Relaxed structures: Cmce KO(010) on P42/mnm SnO2(110)

1 cell of KO(010) on 2 of SnO2(110), with [001] along [001]; the film is strained by +0.9% and −0.2% in the plane and −0.2% along its normal. The learned potential PET-MAD placed the film on the substrate, for up to three pairs of terminations. DFT then relaxed up to 6 Å on each side of the interface, with the rest of the substrate held and the rest of the film rigid, and the same atoms of each slab alone.

The interface (24 K, 72 O and 24 Sn atoms), relaxed in r2SCAN+rVV10:
120
Lattice="6.4097 0 0 0 6.7203 0 0 0 53.76" pbc="T T F"
O 3.204 0 6.521
O 6.409 0 6.521
O 1.602 2.111 7.694
O 4.807 2.111 7.694
O 1.602 4.6 7.691
O 4.806 4.6 7.691
Sn 1.602 6.716 7.686
Sn 4.807 6.716 7.686
Sn 3.204 3.356 7.957
Sn 6.409 3.356 7.957
O 0.001 6.716 9.134
O 3.206 6.716 9.134
O -0.001 3.359 9.95
O 3.204 3.359 9.95
O 1.603 1.313 11.227
O 4.807 1.313 11.227
O 1.602 5.403 11.228
O 4.807 5.403 11.228
Sn 0 6.718 11.18
Sn 3.205 6.718 11.18
Sn 1.602 3.358 11.269
Sn 4.807 3.358 11.269
O 0 3.36 12.526
O 3.205 3.36 12.526
O 0 0 13.274
O 3.205 0 13.274
Sn 1.602 0 14.58
Sn 4.807 0 14.58
O 1.602 2.054 14.58
O 4.807 2.054 14.58
Sn 0 3.36 14.58
Sn 3.205 3.36 14.58
O 1.602 4.666 14.58
O 4.807 4.666 14.58
O 0 0 15.886
O 3.205 0 15.886
O 0 3.36 16.634
O 3.205 3.36 16.634
Sn 0 0 17.94
Sn 3.205 0 17.94
O 1.602 1.306 17.94
O 4.807 1.306 17.94
Sn 1.602 3.36 17.94
Sn 4.807 3.36 17.94
O 1.602 5.414 17.94
O 4.807 5.414 17.94
O 0 3.36 19.246
O 3.205 3.36 19.246
O 0 0 19.994
O 3.205 0 19.994
Sn 1.609 0.001 21.255
Sn 4.803 0.001 21.254
O 1.606 2.044 21.303
O 4.807 2.048 21.328
Sn 0.007 3.362 21.327
Sn 3.202 3.361 21.33
O 1.608 4.678 21.301
O 4.806 4.674 21.326
O 0.002 0.001 22.574
O 3.209 0.004 22.607
O 0.032 3.366 23.379
O 3.184 3.358 23.397
Sn 0.019 6.717 24.549
Sn 3.208 0.01 24.614
Sn 4.815 3.363 24.7
O 1.603 1.269 24.863
O 4.829 1.258 24.88
Sn 1.617 3.364 24.892
O 1.611 5.459 24.86
O 4.821 5.47 24.884
O 3.282 3.361 26.043
O 6.356 3.366 25.996
K 5.056 1.797 27.822
K 4.82 4.913 27.82
O 3.101 0.11 28.371
O 0.441 3.509 28.738
O 3.982 0.057 29.548
O 6.032 3.393 29.902
K 1.846 1.776 30.016
K 1.809 5.211 30.055
K 4.97 5.171 31.436
K 4.941 1.713 31.453
O 0.642 0.099 31.883
O 2.955 3.462 31.887
O 6.162 0.1 33.098
O 3.844 3.46 33.097
K 1.798 1.78 33.581
K 1.798 5.14 33.581
K 5.003 1.78 34.836
K 5.003 5.14 34.836
O 2.957 0.1 35.32
O 0.639 3.46 35.32
O 3.844 0.1 36.547
O 6.162 3.46 36.548
K 1.798 1.78 37.031
K 1.798 5.14 37.031
K 5.003 1.78 38.286
K 5.003 5.14 38.286
O 0.639 0.1 38.77
O 2.957 3.46 38.77
O 6.162 0.1 39.998
O 3.844 3.46 39.998
K 1.798 1.78 40.481
K 1.798 5.14 40.481
K 5.003 1.78 41.736
K 5.003 5.14 41.736
O 2.957 0.1 42.22
O 0.639 3.46 42.22
O 3.844 0.101 43.443
O 6.16 3.46 43.442
K 1.795 1.778 43.845
K 1.796 5.141 43.845
K 5.006 1.784 45.263
K 4.996 5.144 45.263
O 0.733 0.093 45.596
O 2.862 3.454 45.591
O 6.298 0.101 46.858
O 3.705 3.461 46.853
K 1.8 1.777 47.209
K 1.782 5.127 47.21

The strained slab of Cmce KO(010) alone (24 K and 24 O atoms), relaxed in r2SCAN+rVV10:
48
Lattice="6.4097 0 0 0 6.7203 0 0 0 32" pbc="T T F"
K 5.582 1.25 6.482
K 4.469 4.608 6.484
O 3.222 0.158 6.738
O 0.421 3.52 6.737
O 6.087 3.277 8.027
O 3.968 6.637 8.027
K 1.946 1.833 8.332
K 1.697 5.194 8.332
K 5.006 1.743 9.76
K 5.048 5.104 9.76
O 0.665 0.098 10.165
O 2.981 3.458 10.166
O 6.186 0.101 11.386
O 3.869 3.461 11.385
K 1.823 1.781 11.869
K 1.823 5.141 11.869
K 5.027 1.781 13.124
K 5.028 5.141 13.124
O 2.982 0.101 13.608
O 0.664 3.461 13.608
O 3.869 0.101 14.835
O 6.186 3.461 14.836
K 1.823 1.781 15.319
K 1.823 5.141 15.319
K 5.028 1.78 16.574
K 5.027 5.141 16.574
O 0.664 0.101 17.058
O 2.982 3.461 17.058
O 6.186 0.101 18.286
O 3.869 3.461 18.285
K 1.823 1.781 18.769
K 1.823 5.141 18.769
K 5.027 1.781 20.024
K 5.028 5.141 20.024
O 2.982 0.101 20.508
O 0.664 3.461 20.508
O 3.869 0.102 21.731
O 6.185 3.461 21.73
K 1.82 1.779 22.133
K 1.821 5.142 22.133
K 5.031 1.785 23.551
K 5.021 5.145 23.551
O 0.758 0.094 23.884
O 2.887 3.455 23.879
O 6.322 0.101 25.146
O 3.73 3.462 25.141
K 1.825 1.778 25.497
K 1.807 5.128 25.498
